Relaxed surfaces of Ta3C2S2 (P-3m1)

Miller indices refer to the conventional cell with roughly a = 3.2 Å, c = 11.2 Å. A slab's termination, or an adsorbate's site, needn't be the most stable one. Unless it was free, the lattice is the bulk crystal's, which may come from another functional.

A (0001) slab with H added as an adsorbate (C6HS6Ta9), relaxed in r2SCAN with the first 12 atoms held:
22
Lattice="0 5.5342 0 -4.7928 2.7671 0 0 0 23.2582" pbc="T T F"
S -1.598 0.922 6.197
S -3.195 3.689 6.197
S 0 3.689 6.197
Ta -3.195 1.845 7.831
Ta 0 1.845 7.831
Ta -1.598 4.612 7.831
C -1.598 0.922 9.12
C -3.195 3.689 9.12
C 0 3.689 9.12
Ta 0 0 10.379
Ta -1.598 2.767 10.379
Ta -3.195 5.534 10.379
C -3.195 1.845 11.651
C 0 1.845 11.691
C -1.598 4.612 11.651
Ta -3.153 3.665 12.948
Ta 0 3.738 12.949
Ta -1.639 6.433 12.949
S -4.791 4.611 14.497
S -3.196 1.846 14.611
S -1.599 4.612 14.611
H -4.786 4.608 15.847

A (0001) slab with H added as an adsorbate (C6HS6Ta9), relaxed in r2SCAN with the first 12 atoms held:
22
Lattice="0 5.5342 0 -4.7928 2.7671 0 0 0 23.2582" pbc="T T F"
S -1.598 0.922 6.197
S -3.195 3.689 6.197
S 0 3.689 6.197
Ta -3.195 1.845 7.831
Ta 0 1.845 7.831
Ta -1.598 4.612 7.831
C -1.598 0.922 9.12
C -3.195 3.689 9.12
C 0 3.689 9.12
Ta 0 0 10.379
Ta -1.598 2.767 10.379
Ta -3.195 5.534 10.379
C -3.193 1.851 11.657
C -4.789 4.61 11.669
C -1.602 4.607 11.657
Ta -3.19 3.687 12.944
Ta -1.603 6.443 12.949
Ta -4.784 6.468 12.949
S -1.588 4.626 14.596
S -3.203 7.363 14.596
S -0.148 1.93 14.723
H -3.734 4.001 14.929
